Relaxed surfaces of Ag2HgSnTe3S (Cm)

Miller indices refer to the conventional cell with roughly a = 8.9 Å, b = 9.1 Å, c = 7.7 Å, beta = 124.5°. A slab's termination, or an adsorbate's site, needn't be the most stable one. Unless it was free, the lattice is the bulk crystal's, which may come from another functional.

A (11-1) slab (6 Ag, 3 Hg, 3 S, 3 Sn and 9 Te atoms), relaxed in r2SCAN+rVV10 with the first 10 atoms held:
24
Lattice="6.2592 0 0 3.0828 7.0206 0 0 0 29.913" pbc="T T F"
Te 2.907 0.265 11.532
Ag 1.353 2.222 12.79
Te 3.08 4.321 13.199
Hg 7.511 6.401 13.719
S 6.067 1.42 14.571
Ag 4.802 3.456 15.244
Te 6.07 5.756 16.054
Sn 1.212 0.83 16.476
Te 2.763 3.076 17.123
Ag 7.469 5.033 18.381
Te 3.268 1.583 6.934
Ag 4.631 6.898 7.954
Hg 1.786 3.001 8.652
S 2.947 5.601 9.068
Ag 4.52 0.629 9.204
Te 6.003 2.799 10.476
Sn 4.435 5.075 10.915
Te 6.173 0.098 18.77
Hg 4.27 2.123 19.311
S 5.635 4.438 20.054
Ag 4.576 6.579 21.025
Sn 7.785 3.893 21.087
Te 3.451 1.276 21.862
Te 8.429 6.271 22.517

A (001) slab (6 Ag, 3 Hg, 3 S, 3 Sn and 9 Te atoms), relaxed in r2SCAN+rVV10 with the first 14 atoms held:
24
Lattice="6.2592 0 0 -0.1436 6.2575 0 0 0 33.2161" pbc="T T F"
S 3.034 3.105 11.956
Te 5.99 6.129 12.289
Ag 4.58 1.875 13.472
Ag 1.769 4.621 13.472
Te 3.181 0.12 15.164
Te 0.047 3.183 15.164
Sn 1.406 1.439 16.844
Hg 4.478 4.582 16.788
S 0.001 0.001 18.228
Te 2.957 3.026 18.561
Ag 4.995 1.518 19.744
Ag 1.403 5.029 19.744
Te 3.274 0.08 21.436
Te 0.005 3.275 21.436
Ag 1.376 4.632 8.629
Te 5.798 2.836 8.826
Te 3.395 0.128 8.871
Hg 1.431 1.418 10.483
Sn 4.465 4.537 10.586
Hg 1.468 1.48 23.129
Sn 4.493 4.589 23.119
S 3.277 3.023 24.52
Ag 1.516 4.572 24.832
Te 5.99 0.07 24.883

A (11-1) slab (12 Ag, 6 Hg, 6 S, 6 Sn and 18 Te atoms), relaxed in r2SCAN+rVV10 with the first 24 atoms held:
48
Lattice="7.6676 0 0 2.6345 11.462 0 0 0 31.171" pbc="T T F"
Ag 7.729 5.385 11.862
Ag 5.213 11.116 11.862
Te 2.678 4.648 12.271
Te 7.829 10.379 12.271
Hg 6.364 1.428 12.79
Hg 3.847 7.159 12.79
S 1.222 0.747 13.642
S 6.374 6.478 13.642
Ag 2.578 2.724 14.316
Ag 7.729 8.455 14.316
Te 5.195 2.487 15.125
Te 2.678 8.218 15.125
Sn 6.398 4.955 15.547
Sn 3.881 10.686 15.547
Te 1.411 4.438 16.194
Te 6.562 10.169 16.194
Ag 5.095 0.916 17.452
Ag 2.578 6.647 17.452
Te 0.044 0.179 17.861
Te 5.195 5.91 17.861
Hg 1.213 2.69 18.381
Hg 6.364 8.421 18.381
S 3.739 2.009 19.232
S 8.89 7.74 19.232
S 3.945 5.15 7.997
S 9.03 10.469 8.063
Hg 4.369 0.096 8.674
Ag 7.233 1.062 9.092
Ag 5.304 6.824 9.164
Te 7.976 6.699 9.327
Te 2.317 1.454 9.56
Sn 3.841 3.849 9.901
Sn 9.055 9.03 10.138
Te 6.498 3.142 10.616
Te 4.137 8.862 10.599
Ag 4.742 4.148 19.988
Ag 2.389 9.806 19.992
Te 7.542 3.899 20.544
Te 5.145 9.616 20.587
Sn 9.054 6.163 21.098
Sn 3.767 0.59 21.237
Te 6.553 0.334 21.767
Te 3.784 5.436 22.17
Ag 5.529 7.484 22.17
Ag 1.11 2.419 22.338
Hg 8.567 9.43 22.77
Te 7.844 7.005 23.527
Te 2.921 1.175 23.735

A (20-1) slab (12 Ag, 6 Hg, 6 S, 6 Sn and 18 Te atoms), relaxed in r2SCAN+rVV10 with the first 24 atoms held:
48
Lattice="7.7057 0 0 -2.696 14.5744 0 0 0 27.5243" pbc="T T F"
Te 6.083 4.341 11.575
Te 0.882 11.628 11.575
S 1.248 0.891 11.723
S 3.753 8.178 11.723
Ag 6.577 1.609 11.915
Ag 3.659 5.697 11.915
Ag 1.376 8.896 11.915
Ag -1.542 12.984 11.915
Sn 2.365 1.688 13.74
Sn 4.87 8.975 13.74
Hg -0.19 5.364 13.761
Hg 2.315 12.651 13.761
Te 5.004 0.88 14.048
Te 2.459 4.446 14.048
Te -0.197 8.167 14.048
Te 4.963 11.734 14.048
Te 0.957 0.683 15.95
Te 3.462 7.97 15.95
S 6.333 4.52 16.097
S 1.132 11.807 16.097
Ag 6.239 2.039 16.289
Ag 3.956 5.238 16.289
Ag 1.038 9.326 16.289
Ag -1.245 12.525 16.289
Te 1.11 0.991 6.77
S 6.478 4.514 7.201
S 1.441 11.995 7.31
Ag -0.693 13.172 7.544
Ag 6.565 2.039 7.85
Ag 4.282 4.476 8.096
Ag 0.718 9.9 8.108
Hg 2.177 1.509 9.184
Sn -0.282 5.222 9.274
Te 5.071 12.112 9.354
Sn 2.335 12.736 9.433
Te 4.955 0.904 9.697
Te -0.15 8.009 9.672
Te 2.305 4.407 9.797
Hg 5.22 9.519 10.099
Hg 2.683 2.199 17.624
Hg 5.201 9.377 17.661
Sn 2.393 13.238 17.659
Sn -0.324 5.346 18.122
Te 4.774 11.97 18.496
Te 2.356 4.805 18.604
Te -0.218 8.123 18.558
Te 5.197 1.618 18.84
Te 5.721 4.142 20.011
